Relaxed surfaces of TaCuO3 (C2/m)

Miller indices refer to the conventional cell with roughly a = 9.5 Å, b = 8.4 Å, c = 6.8 Å, beta = 90.9°. A slab's termination, or an adsorbate's site, needn't be the most stable one. Unless it was free, the lattice is the bulk crystal's, which may come from another functional.

A (11-1) slab (12 Cu, 36 O and 12 Ta atoms), relaxed in r2SCAN:
60
Lattice="6.3633 0 0 0.7075 9.588 0 0 0 28.496" pbc="T T F"
O 2.037 6.181 7.827
O 4.791 1.891 8.133
Cu 3.233 7.527 8.154
O 4.651 8.645 8.634
O 0.854 3.197 8.781
Cu 5.466 7.034 9.027
Ta 5.186 3.491 9.055
O 3.48 4.264 9.12
O 6.039 5.307 9.138
Ta 1.699 5.091 9.253
O 0.234 0.399 9.608
Ta 4.615 0.527 9.575
O 2.895 1.349 9.986
Cu 1.389 8.233 10.044
Ta 1.233 2.019 10.46
O 5.407 2.532 10.613
O 1.815 6.5 10.569
O 1.655 3.794 11.083
O 5.332 9.431 11.413
Cu 3.267 6.754 11.627
O 1.062 1.278 12.171
Cu 2.768 4.139 12.48
O 4.665 7.094 12.76
Ta 5.299 8.944 13.235
O 0.904 8.425 13.424
O 4.1 4.378 13.714
O 3.577 9.574 13.737
Ta 1.083 0.645 13.994
O 5.416 0.995 14.028
Cu 4.727 2.683 13.962
Cu 0.882 4.015 14.534
O 6.556 5.704 14.468
Ta 4.525 6.053 14.502
O 1.508 2.321 14.782
O 2.739 6.712 14.759
O 5.411 7.862 15.072
Ta 1.017 7.343 15.261
O 1.651 9.193 15.735
Cu 2.84 2.559 16.016
O 4.546 5.42 16.325
Cu 3.048 9.533 16.869
O 0.984 6.855 17.083
O 3.953 2.905 17.413
O 3.793 0.198 17.927
O 6.564 4.166 17.883
Ta 4.375 4.679 18.036
O 2.713 5.349 18.51
Cu 4.927 8.054 18.452
Ta 0.993 6.172 18.921
O 5.374 6.299 18.887
Ta 3.91 1.607 19.243
O 5.933 1.391 19.358
O 2.128 2.434 19.376
Ta 0.422 3.208 19.441
Cu 0.85 9.252 19.469
O 4.754 3.501 19.715
O 1.665 7.641 19.862
Cu 3.083 8.759 20.342
O 0.817 4.807 20.363
O 3.571 0.517 20.669

A (201) slab (12 Cu, 36 O and 12 Ta atoms), relaxed in r2SCAN:
60
Lattice="8.4722 0 0 4.2361 8.6538 0 0 0 27.2291" pbc="T T F"
O 2.865 5.627 7.66
O 5.607 5.627 7.66
Cu 7.054 5.055 8.53
Cu 9.891 5.055 8.53
Ta 4.236 6.421 8.577
O 4.236 0.107 8.673
O 5.602 8 8.894
O 11.343 8 8.894
O 8.472 4.278 9.369
Ta 2.608 0.385 9.724
Ta 5.864 0.385 9.724
O 1.458 1.875 10.034
O 7.014 1.875 10.034
O 4.236 5.714 10.342
O 4.236 1.457 10.729
Ta 8.472 2.979 10.707
Cu 2.74 4.927 11.059
Cu 5.732 4.927 11.059
O 7.002 8.108 11.375
O 9.942 8.108 11.375
O 7.066 3.952 11.849
O 9.878 3.952 11.849
Cu 5.656 7.35 12.382
Cu 11.289 7.35 12.382
Ta 4.236 0.602 12.481
O 8.472 2.076 12.695
O 2.822 1.665 13.136
O 5.65 1.665 13.136
O 4.236 6.809 13.397
Ta 1.569 3.018 13.615
Ta 6.903 3.018 13.615
O 8.472 7.881 13.832
O 2.822 4.372 14.093
O 5.65 4.372 14.093
O 8.472 3.961 14.534
Ta 4.236 5.434 14.748
Cu 7.053 7.34 14.847
Cu 9.892 7.34 14.847
O 1.406 2.085 15.38
O 7.066 2.085 15.38
O 5.706 6.583 15.854
O 11.238 6.583 15.854
Cu 2.74 1.11 16.17
Cu 5.732 1.11 16.17
Ta 8.472 3.058 16.523
O 4.236 4.58 16.5
O 4.236 0.323 16.888
O 7.014 4.161 17.196
O 9.93 4.161 17.196
Ta 5.864 5.652 17.505
Ta 11.081 5.652 17.505
O 8.472 1.759 17.86
O 7.107 6.69 18.336
O 9.838 6.69 18.336
O 4.236 5.93 18.556
Cu 1.418 0.982 18.699
Cu 7.054 0.982 18.699
Ta 8.472 8.27 18.652
O 2.865 0.41 19.569
O 5.607 0.41 19.569

A (111) slab (12 Cu, 36 O and 12 Ta atoms), relaxed in r2SCAN with the first 20 atoms held:
60
Lattice="6.3633 0 0 -0.7391 9.6066 0 0 0 28.3066" pbc="T T F"
O 5.429 3.487 12.202
Cu 4.7 7.167 12.397
O 4.697 1.102 12.609
Ta 1.082 3.524 12.696
Cu 2.819 9.288 12.768
O 1.53 7.998 12.872
O 2.802 3.011 13.283
O 0.989 5.24 13.478
Ta 4.584 2.662 13.929
O 5.382 7.094 14.09
O 0.242 2.513 14.217
Ta 1.041 6.944 14.377
O 4.635 4.366 14.828
O 2.823 6.596 15.023
O 4.095 1.608 15.435
Cu 2.805 0.318 15.539
Ta 4.542 6.082 15.611
O 0.927 8.505 15.698
Cu 0.924 2.439 15.91
O 0.195 6.119 16.105
O 5.673 8.759 7.408
O 2.682 8.312 8.076
O 2.008 4.022 8.159
Cu 3.321 5.235 8.192
O 4.828 6.289 8.265
Ta 0.899 8.994 8.317
O 1.759 1.148 8.738
Cu 5.593 4.694 8.814
Ta 4.407 8.028 8.939
O 6.12 3.04 9.414
Ta 1.785 2.948 9.62
O 0.135 7.95 9.64
O 5.293 0.233 9.834
O 3.569 2.485 10.25
O 3.967 7.325 10.682
Ta 5.269 1.87 10.809
Cu 2.803 5.891 10.79
O 1.71 4.415 10.997
O 0.914 1.968 11.348
Cu 0.819 7.881 11.265
Cu 4.805 1.725 17.041
O 4.711 7.639 16.959
O 3.915 5.192 17.309
Cu 2.821 3.716 17.516
Ta 0.355 7.737 17.498
O 1.657 2.281 17.625
O 2.055 7.122 18.057
O 0.331 9.373 18.472
O 5.489 1.656 18.667
Ta 3.839 6.658 18.686
O -0.496 6.567 18.893
Ta 1.218 1.578 19.368
Cu 0.032 4.912 19.492
O 3.865 8.458 19.569
Ta 4.726 0.612 19.99
O 0.797 3.317 20.042
Cu 2.303 4.372 20.115
O 3.616 5.584 20.148
O 2.943 1.295 20.231
O -0.048 0.848 20.898

A (20-1) slab (12 Cu, 36 O and 12 Ta atoms), relaxed in r2SCAN:
60
Lattice="8.4722 0 0 -4.2361 8.6305 0 0 0 26.8183" pbc="T T F"
O 1.698 4.779 6.829
Cu 2.788 6.169 7.243
O 0.347 1.933 7.684
O 3.858 7.567 7.663
Ta 1.374 3.543 8.117
Ta -0.046 0.365 8.697
O 3.009 2.937 8.737
O 5.77 3.212 9.016
Cu -1.122 3.952 9.478
O 0.644 4.398 9.569
O 1.463 0.127 9.757
O 7.031 0.514 9.915
Ta 4.38 2.916 10.135
O 4.257 0.831 10.166
O 4.137 4.693 10.815
Cu 5.635 5.737 11.062
Cu 2.728 5.8 11.082
Ta 2.616 0.397 11.332
O -1.471 6.937 11.323
O 1.393 7.022 11.32
O 2.63 2.314 11.43
Ta 5.836 0.369 11.466
O 5.608 2.331 11.689
Cu 1.358 3.526 11.945
Cu -1.523 3.523 12.12
O -0.061 4.61 12.417
O 4.166 0.006 12.577
O 1.316 0.307 12.706
Ta -0.071 6.478 12.651
O 7.108 0.322 12.82
O 1.364 6.536 13.998
O -1.316 6.551 14.113
Ta 0.071 0.38 14.167
O 4.307 6.851 14.241
O 0.061 2.248 14.401
Cu 1.523 3.335 14.698
Cu -1.358 3.332 14.873
O 2.865 4.526 15.129
O 5.842 4.543 15.388
Ta 2.636 6.488 15.353
Ta -2.616 6.461 15.486
O 2.843 8.466 15.498
O -2.765 8.551 15.495
Cu 5.744 1.058 15.736
Cu 2.838 1.121 15.756
O 4.335 2.165 16.003
Ta 4.092 3.941 16.684
O 4.216 6.027 16.653
O 1.441 6.344 16.903
O -1.463 6.73 17.062
O -0.644 2.46 17.25
Cu 1.122 2.906 17.34
O 2.702 3.646 17.802
O 5.463 3.92 18.081
Ta 0.046 6.493 18.121
Ta -1.374 3.315 18.701
O -0.347 4.925 19.134
O 0.379 7.921 19.155
Cu 5.684 0.689 19.575
O 6.774 2.079 19.989

A (001) slab (8 Cu, 24 O and 8 Ta atoms), relaxed in r2SCAN:
40
Lattice="6.3633 0 0 -0.7233 6.3221 0 0 0 28.6139" pbc="T T F"
O 1.946 3.941 7.698
Cu 2.054 2.074 8.046
Cu 3.813 4.046 8.046
O 1.7 0.415 8.885
O 5.421 4.586 8.885
Ta 1.033 4.755 9.185
O 0.968 2.956 10.067
O 2.813 5.024 10.067
O 5.467 0.8 10.422
Ta 1.11 1.209 10.738
Ta 4.565 5.082 10.738
O 0.229 5.472 10.985
O 2.845 1.282 11.488
O 4.689 3.349 11.488
Ta 4.618 1.557 12.175
O 0.285 1.633 12.501
O 4.05 5.853 12.501
Cu 0.955 2.894 13.645
Cu 2.873 5.044 13.645
O 4.12 2.001 13.956
O 1.552 4.293 14.658
Cu 2.798 1.249 14.969
Cu 4.717 3.4 14.969
O 1.622 0.441 16.113
O 5.386 4.66 16.113
Ta 1.054 4.737 16.439
O 0.982 2.944 17.126
O 2.826 5.011 17.126
O 5.442 0.822 17.629
Ta 1.106 1.212 17.876
Ta 4.562 5.085 17.876
O 0.205 5.494 18.192
O 2.859 1.27 18.547
O 4.703 3.338 18.547
Ta 4.639 1.539 19.429
O 0.251 1.708 19.729
O 3.972 5.879 19.729
Cu 1.858 2.248 20.568
Cu 3.618 4.22 20.568
O 3.726 2.353 20.916
